Relaxed structures from a DFT study of an interstitial O2 molecule in amorphous In-Ga-Zn oxide (In:Ga:Zn = 1:2:1)

They can include metastable forms and reference structures, such as a clean host or a free molecule. Learned potentials proposed many of the starting structures, and made any amorphous part.

A periodic cell (Ga36In18O101Zn18, net moment 2 μB), relaxed in r2SCAN:
173
Lattice="12.8828 0 0 0 12.8828 0 0 0 12.8828" pbc="T T T"
O 11.233 0.17 0.096
O 3.637 5.704 0.267
O 3.318 2.701 0.602
Ga 1.138 9.293 0.639
O 12.675 5.279 0.837
Ga 4.577 7.259 0.846
O 9.366 6.891 0.9
Zn 4.788 1.408 0.954
In 1.688 6.379 1.012
O 6.37 6.71 1.134
O 10.273 10.206 1.195
In 8.213 10.552 1.182
In 10.947 8.216 1.269
O 8.66 1.916 1.368
Ga 9.215 3.721 1.372
Ga 2.299 12.054 1.436
Ga 6.194 4.821 1.472
O 2.395 10.242 1.544
Zn 12.193 1.075 1.58
Ga 5.267 11.297 1.652
O 6.921 12.149 1.716
O 0.227 8.133 1.761
O 3.999 12.618 1.87
O 3.193 7.554 2.01
O 1.01 0.16 2.249
O 7.847 4.656 2.186
Zn 3.245 3.793 2.378
Zn 8.138 6.924 2.396
O 5.278 9.654 2.426
O 5.856 1.741 2.538
Ga 12.457 4.45 2.531
Ga 7.542 1.011 2.587
O 10.582 3.909 2.593
O 1.7 4.966 2.625
O 12.807 2.636 2.843
O 4.92 4.774 2.809
O 8.061 9.096 2.814
Zn 3.392 9.21 2.915
O 11.083 0.475 3.242
O 11.045 8.085 3.386
Ga 1.337 1.632 3.461
O 2.977 2.361 3.64
Ga 12.812 8.611 3.559
Ga 6.441 9.095 3.849
O 0.555 10.284 3.945
Zn 12.579 12 3.875
Zn 4.605 1.327 3.996
O 8.097 12.809 3.999
In 10.63 2.365 4.076
O 12.325 5.463 4.088
O 8.788 6.417 4.082
O 10.767 10.854 4.109
O 8.469 2.558 4.179
Zn 8.213 4.454 4.265
O 5.444 7.58 4.347
Ga 5.155 5.736 4.365
Ga 9.841 12.348 4.438
In 9.584 9.209 4.504
In 1.517 5.75 4.556
Zn 10.684 6.194 4.712
O 1.111 7.779 4.71
O 3.389 9.612 4.8
O 0.673 0.678 4.874
O 5.962 10.641 4.881
O 3.597 12.697 4.894
O 3.537 5.928 5.301
O 6.608 5.113 5.358
O 7.673 8.802 5.433
Ga 4.28 11.1 5.48
O 5.57 1.831 5.715
O 9.988 0.766 5.773
In 7.777 1.207 5.751
O 1.419 4.037 5.801
In 1.422 9.632 5.796
O 11.338 2.987 5.936
Ga 2.06 0.234 5.985
O 10.241 7.782 6.01
In 4.092 7.891 6.046
O 9.399 5.025 6.117
In 8.113 6.761 6.093
O 9.044 11.078 6.125
Ga 7.243 10.709 6.212
Zn 6.337 3.566 6.597
O 1.369 11.564 6.599
Ga 12.867 3.572 6.814
O 6.698 12.533 6.825
In 3.061 3.501 6.906
Ga 4.849 0.637 7.028
Ga 11.29 1.228 7.069
O 3.043 1.395 7.078
O 0.965 6.657 7.135
O 12.617 9.354 7.087
O 7.867 2.638 7.314
O 2.934 9.143 7.293
O 4.277 11.598 7.29
Ga 10.028 3.939 7.441
O 0.202 1.797 7.465
O 2.106 6.607 7.543
O 5.388 7.222 7.519
Ga 11.036 8.503 7.466
O 4.823 4.076 7.608
O 11.355 12.329 7.702
O 11.864 4.736 7.85
Ga 9.723 11.462 7.803
O 6.785 10.002 7.856
O 8.037 7.163 8.189
In 0.049 11.109 8.181
O 10.332 2.257 8.275
Ga 6.583 8.304 8.412
O 10.201 9.815 8.53
O 1.865 3.836 8.642
Zn 5.173 5.597 8.667
Ga 3.228 10.37 8.682
O 5.339 0.889 8.862
In 6.146 11.752 8.857
O 11.129 7.387 8.956
O 8.637 12.459 8.955
In 8.507 1.712 9.138
O 9.38 4.526 9.158
O 1.804 11.418 9.25
In 1.071 1.859 9.33
Ga 12.027 5.839 9.297
Ga 8.299 5.935 9.551
Ga 2.235 5.118 9.903
O 6.642 5.224 9.939
O 0.854 6.415 9.869
O 3.793 6.092 9.983
O 2.827 8.819 9.966
O 4.446 10.98 9.956
O 5.92 8.393 10.115
O 0.05 9.534 10.158
O 12.802 0.144 10.301
Ga 4.481 1.61 10.31
O 12.415 2.831 10.419
In 10.904 8.895 10.442
O 2.66 1.374 10.531
Ga 1.212 8.141 10.508
O 4.578 3.422 10.647
Zn 10.288 3.57 10.631
Ga 4.198 7.782 10.582
O 7.357 2.24 10.739
O 6.966 11.121 10.653
Zn 8.86 11.514 10.697
O 10.048 1.675 11.05
Ga 6.415 3.744 11.001
O 11.459 5.235 10.952
O 8.806 6.762 11.105
In 0.895 11.406 11.106
O 10.541 10.782 11.166
Ga 11.843 1.242 11.415
Zn 3.925 11.925 11.543
O 2.022 4.318 11.552
Ga 6.04 9.694 11.575
O 5.061 0.752 11.915
In 0.014 4.04 12.077
O 11.266 7.723 12.136
Ga 10.223 6.094 12.177
Zn 6.646 12.534 12.154
Ga 3.827 4.083 12.278
O 1.551 7.938 12.335
O 4.692 8.342 12.264
Zn 2.035 1.57 12.4
O 8.509 12.193 12.534
O 2.256 12.39 12.46
O 9.752 4.284 12.591
Zn 7.716 7.375 12.599
O 7.517 9.247 12.611
Zn 9.263 1.057 12.679
O 5.247 11.024 12.692
O 0.165 2.026 12.822
O 5.822 4 12.782
Ga 11.122 11.232 12.845
O 0.032 10.627 12.864

A periodic cell (Ga36In18O101Zn18, net moment 2 μB), relaxed in HSE06:
173
Lattice="12.8828 0 0 0 12.8828 0 0 0 12.8828" pbc="T T T"
O 11.222 0.165 0.116
O 3.625 5.685 0.274
O 3.314 2.69 0.595
Ga 1.123 9.287 0.643
Ga 4.572 7.237 0.83
Zn 4.765 1.39 0.938
O 12.71 5.264 0.851
O 9.363 6.903 0.907
In 1.694 6.376 1.029
O 6.361 6.702 1.136
O 10.263 10.201 1.187
In 8.214 10.524 1.161
In 10.939 8.221 1.268
O 8.651 1.896 1.384
Ga 9.213 3.701 1.391
Ga 2.287 12.038 1.408
Ga 6.201 4.82 1.468
O 2.375 10.233 1.548
Zn 12.194 1.082 1.593
Ga 5.266 11.28 1.624
O 6.933 12.091 1.737
O 0.208 8.138 1.763
O 3.994 12.59 1.812
O 3.2 7.553 1.995
O 1.018 0.154 2.233
O 7.85 4.653 2.185
Zn 3.256 3.802 2.384
Zn 8.158 6.923 2.413
O 5.282 9.663 2.433
Ga 7.517 0.933 2.538
O 5.858 1.699 2.511
Ga 12.467 4.441 2.538
O 10.604 3.872 2.582
O 1.719 4.981 2.641
O 12.843 2.639 2.829
O 4.942 4.774 2.817
O 8.063 9.087 2.807
Zn 3.405 9.206 2.903
O 11.098 0.498 3.274
Ga 1.355 1.621 3.44
O 11.037 8.099 3.379
O 2.988 2.354 3.623
Ga 12.802 8.61 3.561
Ga 6.458 9.103 3.846
Zn 12.586 12.006 3.883
Zn 4.62 1.338 3.996
O 0.536 10.277 3.962
O 8.11 12.849 4.002
In 10.622 2.377 4.096
O 12.336 5.459 4.086
O 8.809 6.407 4.098
O 10.742 10.87 4.095
O 8.511 2.607 4.249
Zn 8.204 4.476 4.278
Ga 5.164 5.755 4.363
O 5.473 7.594 4.354
Ga 9.845 12.37 4.445
In 9.597 9.219 4.503
In 1.525 5.761 4.555
Zn 10.705 6.199 4.74
O 1.087 7.775 4.717
O 3.403 9.606 4.796
O 3.619 12.671 4.837
O 0.711 0.675 4.862
O 5.988 10.634 4.888
O 3.538 5.985 5.264
O 6.61 5.135 5.366
O 7.708 8.805 5.427
Ga 4.302 11.095 5.463
O 5.591 1.816 5.7
O 9.986 0.771 5.789
In 7.789 1.229 5.751
O 1.43 4.092 5.849
In 1.435 9.62 5.784
Ga 2.113 0.213 5.935
O 11.356 2.993 5.937
O 10.27 7.813 6.016
In 4.109 7.903 6.034
In 8.152 6.78 6.097
O 9.058 11.088 6.137
O 9.429 5.062 6.163
Ga 7.264 10.723 6.217
Zn 6.319 3.57 6.583
O 1.413 11.558 6.563
Ga 12.867 3.587 6.82
O 6.722 12.538 6.835
In 3.034 3.464 6.946
Ga 4.88 0.636 7.017
O 3.072 1.384 7.024
Ga 11.282 1.264 7.075
O 12.632 9.385 7.09
O 0.955 6.727 7.202
O 7.816 2.618 7.332
O 2.94 9.143 7.277
O 4.294 11.616 7.258
O 0.195 1.826 7.488
Ga 10.056 3.984 7.482
O 2.086 6.576 7.546
O 5.362 7.24 7.528
Ga 11.056 8.529 7.477
O 4.792 4.101 7.563
O 11.369 12.361 7.696
O 6.779 9.998 7.841
Ga 9.743 11.483 7.805
O 11.877 4.746 7.875
In 0.069 11.161 8.107
O 8.019 7.158 8.187
O 10.308 2.283 8.268
Ga 6.576 8.305 8.399
O 10.226 9.839 8.536
O 1.867 3.82 8.672
Zn 5.154 5.596 8.651
Ga 3.189 10.33 8.689
In 6.091 11.725 8.83
O 5.319 0.871 8.861
O 11.149 7.409 8.966
O 8.679 12.48 8.961
In 8.491 1.712 9.119
O 9.389 4.552 9.184
O 1.768 11.385 9.24
Ga 12.011 5.847 9.329
In 1.028 1.88 9.359
Ga 8.274 5.934 9.555
Ga 2.229 5.107 9.923
O 6.626 5.206 9.916
O 0.849 6.399 9.894
O 4.41 10.968 9.93
O 3.785 6.08 9.987
O 2.819 8.786 9.961
O 5.91 8.396 10.099
O 0.065 9.511 10.21
O 12.794 0.161 10.326
Ga 4.454 1.599 10.298
O 12.398 2.846 10.443
In 10.932 8.914 10.446
O 2.637 1.374 10.514
Ga 1.214 8.119 10.538
Ga 4.202 7.768 10.57
O 6.951 11.112 10.608
O 7.371 2.258 10.723
O 4.572 3.401 10.655
Zn 10.249 3.581 10.68
Zn 8.856 11.52 10.684
Ga 6.402 3.738 10.992
O 11.453 5.242 10.981
O 10.049 1.683 11.076
O 8.767 6.726 11.123
In 0.853 11.398 11.09
O 10.528 10.775 11.185
Ga 11.831 1.253 11.437
Zn 3.914 11.905 11.536
O 2.015 4.301 11.561
Ga 6.049 9.68 11.553
O 5.044 0.734 11.889
In 0.013 4.043 12.089
O 11.228 7.732 12.138
Zn 6.626 12.514 12.085
Ga 10.198 6.099 12.183
O 4.708 8.313 12.249
Ga 3.823 4.07 12.282
Zn 2.022 1.56 12.387
O 1.552 7.927 12.36
O 2.235 12.361 12.433
O 8.473 12.188 12.521
O 9.746 4.29 12.619
Zn 7.701 7.368 12.614
O 7.517 9.243 12.591
Zn 9.261 1.034 12.692
O 5.256 11.005 12.667
O 0.155 2.028 12.82
O 5.82 4.013 12.773
O 0.027 10.627 12.866
Ga 11.123 11.23 12.853

A periodic cell (Ga36In18O101Zn18, charge -1, net moment 1 μB), relaxed in r2SCAN:
173
Lattice="12.8828 0 0 0 12.8828 0 0 0 12.8828" pbc="T T T"
O 11.385 0.144 0.054
O 3.621 5.623 0.295
O 3.355 2.695 0.524
Ga 1.148 9.277 0.618
O 12.747 5.243 0.79
Ga 4.593 7.186 0.85
Zn 4.814 1.374 0.932
O 9.394 6.858 0.877
In 1.698 6.373 1.038
O 6.402 6.677 1.132
In 10.956 8.207 1.235
O 10.274 10.192 1.162
In 8.229 10.533 1.201
O 8.69 2.026 1.259
Ga 9.319 3.799 1.321
Ga 2.311 12.028 1.43
Zn 12.245 1.083 1.525
Ga 6.246 4.786 1.452
O 2.387 10.212 1.569
Ga 5.211 11.161 1.612
O 6.838 12.008 1.553
O 0.224 8.119 1.739
O 4.022 12.572 1.842
O 3.21 7.511 2.002
O 1.031 0.147 2.242
O 7.901 4.64 2.171
Zn 3.258 3.812 2.321
Zn 8.143 6.956 2.371
O 5.236 9.544 2.438
O 5.908 1.734 2.496
Ga 12.557 4.457 2.519
O 10.646 3.939 2.584
Ga 7.693 1.37 2.691
O 1.699 4.966 2.678
O 12.837 2.625 2.84
O 4.965 4.742 2.772
O 8.04 9.062 2.83
Zn 3.353 9.136 2.961
O 11.126 0.495 3.195
O 11.041 8.091 3.364
Ga 1.381 1.63 3.454
O 3.045 2.31 3.526
Ga 12.816 8.612 3.534
Zn 12.624 12.009 3.838
Zn 4.635 1.229 3.931
Ga 6.4 9.027 3.872
O 8.113 12.837 3.865
In 10.757 2.393 4.05
O 0.544 10.282 3.952
O 10.739 10.857 4.036
O 8.499 2.529 4.1
O 12.333 5.453 4.086
O 8.796 6.42 4.054
Zn 8.265 4.454 4.233
Ga 5.188 5.686 4.337
Ga 9.861 12.384 4.304
O 5.414 7.523 4.425
In 9.569 9.22 4.501
Zn 10.702 6.24 4.626
O 1.133 7.777 4.646
In 1.484 5.725 4.687
O 3.392 9.519 4.837
O 3.596 12.617 4.825
O 0.709 0.664 4.855
O 5.972 10.61 4.858
O 6.646 5.046 5.327
O 3.576 5.736 5.262
O 7.665 8.758 5.442
Ga 4.275 11.027 5.46
O 10.008 0.75 5.702
In 7.802 1.101 5.738
O 5.62 1.745 5.653
O 1.433 3.815 5.659
In 1.427 9.58 5.799
O 11.411 2.957 5.934
Ga 2.103 0.195 5.957
O 10.241 7.769 5.98
O 9.408 4.964 6.051
In 8.126 6.719 6.072
O 9.031 11.042 6.104
In 3.972 7.682 6.176
Ga 7.235 10.638 6.209
Zn 6.358 3.495 6.548
O 1.389 11.537 6.578
In 3.118 3.501 6.787
O 6.717 12.467 6.817
Ga 0.098 3.506 6.865
Ga 4.892 0.583 7.012
Ga 11.316 1.184 7.024
O 3.108 1.37 7.014
O 1.331 6.225 7.031
O 12.605 9.358 7.064
O 7.851 2.53 7.29
O 2.914 9.104 7.316
O 4.283 11.569 7.252
Ga 10.126 3.925 7.368
Ga 11.039 8.49 7.435
O 0.225 1.699 7.457
O 5.436 7.137 7.539
O 4.864 3.987 7.602
O 2.505 6.289 7.643
O 11.341 12.291 7.672
O 11.908 4.689 7.818
Ga 9.713 11.42 7.783
O 6.803 9.961 7.87
O 10.358 2.231 8.213
O 8.078 7.121 8.166
In 0.07 11.11 8.158
Ga 6.615 8.253 8.402
O 1.834 3.75 8.508
O 10.184 9.779 8.512
Zn 5.241 5.501 8.671
Ga 3.251 10.352 8.659
O 5.411 0.855 8.847
O 11.133 7.367 8.913
In 6.211 11.721 8.886
O 8.629 12.429 8.944
In 8.553 1.693 9.11
O 9.424 4.484 9.077
Ga 12.112 5.865 9.204
O 1.819 11.383 9.249
In 1.119 1.804 9.311
Ga 8.363 5.888 9.518
Ga 2.279 5.178 9.636
O 0.892 6.441 9.824
O 6.734 5.12 9.909
O 4.471 10.987 9.901
O 3.906 5.99 10.04
O 2.894 8.788 9.979
O 5.963 8.355 10.107
O 0.073 9.509 10.132
O 12.819 0.13 10.272
Ga 4.525 1.533 10.303
O 12.456 2.798 10.376
Zn 10.479 3.537 10.445
In 10.927 8.878 10.412
O 2.707 1.31 10.507
Ga 1.263 8.14 10.492
O 4.68 3.335 10.617
Ga 4.248 7.71 10.561
O 6.983 11.082 10.709
Zn 8.87 11.538 10.725
O 7.509 2.197 10.847
O 11.534 5.236 10.865
O 10.102 1.68 10.96
Ga 6.485 3.687 11.024
O 8.846 6.743 11.065
O 10.547 10.757 11.143
In 0.874 11.386 11.101
O 2.091 4.304 11.322
Ga 11.861 1.217 11.422
Zn 3.915 11.885 11.503
Ga 6.059 9.626 11.584
O 5.1 0.677 11.909
In 0.126 4.062 11.979
Ga 10.284 6.073 12.107
O 11.294 7.703 12.105
Ga 3.817 4.083 12.161
O 4.754 8.217 12.25
O 1.576 7.922 12.326
Zn 6.64 12.397 12.313
Zn 8.848 1.339 12.362
Zn 2.073 1.535 12.379
O 9.832 4.291 12.529
O 8.592 12.303 12.511
O 2.252 12.356 12.451
Zn 7.756 7.338 12.575
O 7.539 9.209 12.629
O 5.12 10.876 12.652
O 0.226 2.067 12.785
O 5.862 4.005 12.753
O 0.016 10.573 12.839
Ga 11.104 11.252 12.821

A periodic cell (Ga36In18O101Zn18, charge -1, net moment 1 μB), relaxed in HSE06:
173
Lattice="12.8828 0 0 0 12.8828 0 0 0 12.8828" pbc="T T T"
O 11.373 0.148 0.063
O 3.613 5.6 0.309
O 3.355 2.681 0.517
Ga 1.123 9.277 0.612
O 12.787 5.23 0.803
Ga 4.59 7.159 0.837
Zn 4.803 1.356 0.928
O 9.395 6.87 0.885
In 1.707 6.372 1.05
O 6.397 6.669 1.142
In 10.938 8.225 1.233
O 10.258 10.199 1.154
In 8.221 10.51 1.197
O 8.701 2.043 1.269
Ga 9.334 3.809 1.334
Ga 2.299 12.014 1.401
Zn 12.25 1.087 1.525
Ga 6.253 4.783 1.453
O 6.831 11.963 1.528
O 2.357 10.204 1.572
Ga 5.202 11.143 1.587
O 0.195 8.132 1.734
O 4.012 12.547 1.794
O 3.216 7.509 1.985
O 1.036 0.142 2.226
O 7.908 4.643 2.17
Zn 3.269 3.821 2.33
Zn 8.158 6.948 2.387
O 5.919 1.72 2.482
Ga 12.584 4.456 2.531
O 5.235 9.557 2.455
O 10.669 3.933 2.585
Ga 7.706 1.419 2.711
O 1.712 4.979 2.696
O 12.859 2.627 2.837
O 4.983 4.744 2.781
O 8.044 9.057 2.834
Zn 3.358 9.133 2.947
O 11.135 0.519 3.214
Ga 1.394 1.619 3.431
O 11.03 8.11 3.36
O 3.053 2.299 3.506
Ga 12.804 8.621 3.527
Zn 12.634 12.017 3.844
Zn 4.654 1.244 3.935
Ga 6.415 9.034 3.872
O 8.116 12.869 3.863
O 0.523 10.279 3.969
O 10.711 10.875 4.027
In 10.76 2.41 4.051
O 8.515 2.544 4.114
O 12.349 5.449 4.092
O 8.819 6.408 4.068
Zn 8.262 4.463 4.255
Ga 5.195 5.704 4.339
Ga 9.86 12.412 4.291
O 5.457 7.532 4.431
In 9.576 9.238 4.511
Zn 10.73 6.277 4.608
O 1.106 7.779 4.641
In 1.494 5.739 4.697
O 0.745 0.661 4.843
O 3.401 9.509 4.832
O 3.623 12.593 4.783
O 5.994 10.594 4.875
O 3.572 5.823 5.227
O 6.643 5.051 5.329
O 7.7 8.756 5.447
Ga 4.292 11.014 5.445
O 5.643 1.717 5.648
O 9.999 0.751 5.708
O 1.45 3.847 5.696
In 7.81 1.089 5.756
In 1.436 9.561 5.788
Ga 2.15 0.169 5.91
O 11.412 2.956 5.925
O 10.27 7.789 5.982
O 9.397 4.966 6.089
In 8.168 6.729 6.077
O 9.039 11.041 6.122
In 3.995 7.701 6.164
Ga 7.252 10.633 6.224
Zn 6.347 3.485 6.536
O 1.423 11.525 6.539
In 3.087 3.45 6.847
O 6.73 12.456 6.833
Ga 0.083 3.513 6.851
Ga 4.912 0.566 7.008
Ga 11.302 1.209 7.025
O 3.129 1.345 6.975
O 1.342 6.253 7.05
O 12.623 9.377 7.066
O 4.288 11.569 7.225
O 7.81 2.493 7.311
O 2.918 9.098 7.301
Ga 10.133 3.954 7.404
Ga 11.063 8.505 7.441
O 0.207 1.726 7.476
O 5.417 7.154 7.549
O 4.841 4.003 7.558
O 2.494 6.254 7.659
O 11.35 12.313 7.663
O 11.914 4.696 7.827
Ga 9.727 11.432 7.789
O 6.802 9.955 7.873
In 0.086 11.152 8.088
O 10.333 2.247 8.202
O 8.064 7.111 8.165
Ga 6.613 8.249 8.397
O 1.834 3.735 8.546
O 10.213 9.794 8.512
Zn 5.223 5.498 8.651
Ga 3.223 10.329 8.655
O 5.388 0.831 8.85
O 11.155 7.386 8.918
In 6.177 11.699 8.879
O 8.656 12.44 8.948
In 8.551 1.69 9.112
O 9.436 4.503 9.103
Ga 12.108 5.87 9.218
O 1.782 11.357 9.232
In 1.073 1.827 9.337
Ga 8.338 5.881 9.521
Ga 2.276 5.177 9.649
O 0.892 6.435 9.835
O 6.719 5.095 9.88
O 4.439 10.986 9.874
O 3.904 5.981 10.04
O 2.894 8.766 9.976
O 5.959 8.357 10.097
O 0.091 9.491 10.174
O 12.812 0.15 10.292
Ga 4.503 1.515 10.3
O 12.435 2.818 10.401
In 10.96 8.9 10.407
O 2.684 1.315 10.489
Zn 10.447 3.564 10.51
Ga 4.254 7.698 10.548
Ga 1.271 8.124 10.511
O 4.672 3.312 10.629
O 6.966 11.071 10.689
Zn 8.86 11.541 10.718
O 7.518 2.213 10.836
O 11.542 5.258 10.885
O 10.099 1.693 10.975
Ga 6.47 3.681 11.016
O 8.807 6.704 11.083
O 10.535 10.753 11.15
In 0.84 11.384 11.08
O 2.085 4.307 11.334
Ga 11.849 1.229 11.439
Zn 3.909 11.863 11.498
Ga 6.067 9.607 11.575
O 5.087 0.654 11.895
In 0.129 4.068 11.988
Ga 10.271 6.091 12.105
O 11.253 7.727 12.106
Ga 3.81 4.067 12.166
O 4.774 8.175 12.236
O 1.572 7.914 12.344
Zn 6.626 12.367 12.299
Zn 8.842 1.337 12.373
Zn 2.065 1.525 12.365
O 2.232 12.33 12.423
O 9.855 4.308 12.548
O 8.573 12.309 12.493
Zn 7.743 7.329 12.591
O 7.54 9.204 12.622
O 5.105 10.837 12.633
O 5.865 4.022 12.746
O 0.223 2.071 12.781
O 0.004 10.58 12.831
Ga 11.094 11.258 12.818

A periodic cell (Ga36In18O101Zn18, charge -2), relaxed in r2SCAN:
173
Lattice="12.8828 0 0 0 12.8828 0 0 0 12.8828" pbc="T T T"
O 11.35 0.085 0.037
O 5.867 3.874 0.028
O 3.703 5.723 0.268
O 3.313 2.725 0.631
Ga 1.237 9.274 0.582
O 9.302 6.821 0.731
Ga 4.573 7.346 0.751
O 12.73 5.261 0.862
In 1.717 6.344 1.048
O 6.349 6.715 1.034
In 10.983 8.069 1.046
O 10.276 10.043 1.024
Zn 4.794 1.466 1.07
In 8.221 10.449 1.116
O 8.551 1.806 1.331
Ga 8.983 3.642 1.35
Zn 12.231 1.064 1.52
Ga 6.105 4.878 1.52
Ga 2.303 12.079 1.46
O 0.218 8.131 1.606
O 2.381 10.269 1.58
Ga 5.23 11.271 1.676
O 6.926 12.064 1.71
O 3.168 7.643 1.888
O 3.996 12.627 1.938
O 0.992 0.157 2.277
O 10.554 3.734 2.303
O 7.737 4.626 2.295
Zn 8.065 6.946 2.267
Zn 3.138 3.736 2.462
Ga 12.42 4.419 2.513
O 5.171 9.65 2.479
Ga 7.507 0.845 2.577
O 5.85 1.625 2.685
O 1.66 4.98 2.73
O 7.898 9.039 2.709
O 4.8 4.757 2.799
O 12.775 2.604 2.903
Zn 3.299 9.177 3.018
O 11.082 0.401 3.197
O 10.976 7.963 3.154
Ga 12.678 8.626 3.369
Ga 1.295 1.59 3.554
O 2.976 2.231 3.652
Zn 12.511 11.992 3.749
O 10.551 10.72 3.825
Ga 6.3 9.083 3.898
O 0.397 10.276 3.89
In 10.62 2.288 3.997
O 8.631 6.557 4.024
O 8.11 12.751 4.032
Zn 4.552 1.087 4.074
O 12.139 5.346 4.094
O 8.511 2.531 4.225
Zn 8.141 4.438 4.25
O 5.288 7.51 4.308
In 9.484 9.015 4.288
Ga 5.023 5.676 4.366
O 1.044 7.761 4.366
Ga 9.813 12.176 4.542
In 1.305 5.754 4.703
Zn 10.51 6.129 4.718
O 0.65 0.569 4.93
O 3.251 9.497 4.898
O 5.834 10.583 5.028
O 3.578 12.527 5.046
O 6.493 4.993 5.269
O 7.628 8.84 5.349
O 3.47 5.65 5.423
In 7.779 1.148 5.746
O 1.311 3.853 5.677
In 1.275 9.461 5.685
O 10.088 0.681 5.777
O 5.542 1.763 5.798
O 11.115 3.079 5.891
O 10.235 7.77 5.853
Ga 4.199 10.91 5.891
Ga 2.058 0.136 6.03
O 9.191 5.06 5.972
In 7.741 6.752 6.026
O 9.167 10.993 6.115
In 4.007 7.76 6.178
Ga 7.303 10.679 6.186
Zn 6.322 3.516 6.553
Ga 12.74 3.446 6.685
O 1.547 11.369 6.656
In 3.054 3.792 6.792
O 6.985 12.468 6.839
O 1.104 6.557 6.852
O 12.469 9.448 6.939
O 1.981 7.733 7.043
O 2.87 1.5 7.145
Ga 9.589 3.693 7.131
O 5.775 7.211 7.113
Ga 4.687 0.877 7.219
Ga 11.297 1.046 7.16
O 7.962 2.66 7.255
Ga 10.91 8.542 7.314
O 3.953 9.543 7.316
O 0.134 1.74 7.439
O 4.418 11.942 7.524
O 4.869 3.931 7.675
Ga 9.712 11.388 7.846
O 11.4 12.186 7.797
O 12.118 4.662 7.913
O 7.009 10.05 7.914
O 8.144 7.183 8.115
In 0.157 10.991 8.214
O 10.387 2.233 8.269
Ga 12.799 6.293 8.297
Ga 6.642 8.319 8.299
O 10.088 9.694 8.53
O 2.027 3.877 8.628
O 11.381 7.368 8.686
Ga 3.421 10.422 8.829
In 6.282 11.866 8.799
O 5.502 1.043 8.916
O 9.369 4.47 8.88
O 8.768 12.495 9.02
In 1.39 1.826 9.158
Zn 5.277 4.8 9.297
O 1.927 11.407 9.297
In 8.713 1.738 9.411
Ga 8.398 5.915 9.407
Zn 11.156 3.826 9.523
O 0.988 6.457 9.8
O 2.902 8.788 9.809
Ga 2.316 5.115 9.931
O 3.889 6.078 9.864
O 5.957 8.405 9.992
O 0.091 9.531 10.047
O 0.047 0.171 10.229
O 6.909 5.148 10.249
O 4.588 10.959 10.155
O 12.691 2.798 10.269
In 10.931 8.734 10.315
Ga 4.279 7.751 10.447
O 2.908 1.351 10.523
Ga 4.825 1.773 10.451
Ga 1.295 8.181 10.455
O 4.561 3.557 10.678
O 7.008 11.27 10.659
Zn 8.914 11.44 10.721
O 7.246 2.2 10.762
O 8.92 6.914 10.877
O 10.13 1.655 11.089
O 10.592 10.655 11.085
In 0.947 11.455 11.115
O 11.211 4.831 11.211
Ga 11.932 1.297 11.285
Ga 5.93 9.831 11.426
Ga 7.213 3.839 11.567
O 2.043 4.391 11.601
Zn 3.971 12.12 11.58
In 0.027 4.058 12.038
Ga 10.066 5.964 12.024
O 11.319 7.535 11.962
O 5.177 0.831 12.06
O 4.677 8.378 12.136
Zn 2.086 1.633 12.309
Ga 3.908 4.093 12.322
O 1.642 7.942 12.258
Zn 6.728 12.541 12.258
Zn 7.708 7.424 12.38
O 8.766 4.345 12.515
O 7.413 9.27 12.48
O 2.264 12.46 12.498
O 8.614 12.118 12.59
Zn 9.452 0.956 12.744
O 5.232 11.074 12.724
O 0.181 2.042 12.76
O 0.086 10.576 12.789
Ga 11.153 11.146 12.762
